Crystal record: La2CdAl7 (P4mm)

La2CdAl7 was derived from La2AgAl7 (P4mm; itself a constructed crystal) by replacing Ag by Cd.

Method
We optimised the atoms and lattice with plane-wave r2SCAN in our DFT code, keeping the symmetry. For comparison we relaxed it with the hybrid HSE06 (our DFT code) and PBEsol (our DFT code).

Computing times, on virtual CPUs of a shared AMD EPYC server
Method | k-points | One run
r2SCAN (our DFT code) | 7×7×3 | 34 s on 1 CPU
PBEsol (our DFT code) | 7×7×3 | 26 s on 1 CPU
r2SCAN+rVV10 (VASP) | 7×7×3 | not given
HISS (our DFT code) | 7×7×3 | 68 s on 4 CPUs
HSE06 (our DFT code) | 7×7×3 | 78 s on 4 CPUs
One run is the wall time to compute the 10-atom cell from scratch, at fixed geometry with those k-points, plus any analysis of its bands, orbitals and charges, which differs between methods.

The resistivity is only the part that phonons cause in a perfect, ordered crystal, by the Boltzmann equation with harmonic phonons and no thermal expansion. In tests, half of 74 compounds measured 1.1 to 2 times r2SCAN's value, or 1.2 to 2.1 times PBEsol's, in part from their defects. A quarter measured more, carbides often several times as much, and a few about a third less than was computed. The mean over directions is the inverse of the mean conductivity, and is near a polycrystal's value. HSE06 tends to make a metal's bands too wide and its moments too large, so a GGA is often nearer to measurement.

Properties
Property | r2SCAN | HSE06 | PBEsol
Formation energy (eV/atom) | −0.384 | −0.403 | −0.339
Volume per atom (Å³) | 21.66 | 21.64 | 21.16
Resistivity from phonons at 300 K (mean over directions), in μΩ cm | 36.3 | n/a | 35.2
Bulk modulus (GPa) | n/a | 71 | 73

It has no band gap in r2SCAN. It has none in HISS or HSE06 either.

Stability
At 0 K, r2SCAN finds no imaginary vibration in a supercell of 180 atoms.

Structure
The crystal is tetragonal (P4mm). Its primitive cell in extended XYZ format, in Å:
10
Lattice="4.409 0 0 0 4.409 0 0 0 11.1421" pbc="T T T"
Al 0 0 4.278
Al 2.205 2.205 1.337
Al 2.205 2.205 9.927
Al 2.205 0 2.805
Al 0 2.205 2.805
Al 2.205 0 8.45
Al 0 2.205 8.45
Cd 0 0 6.883
La 0 0 0.059
La 2.205 2.205 5.505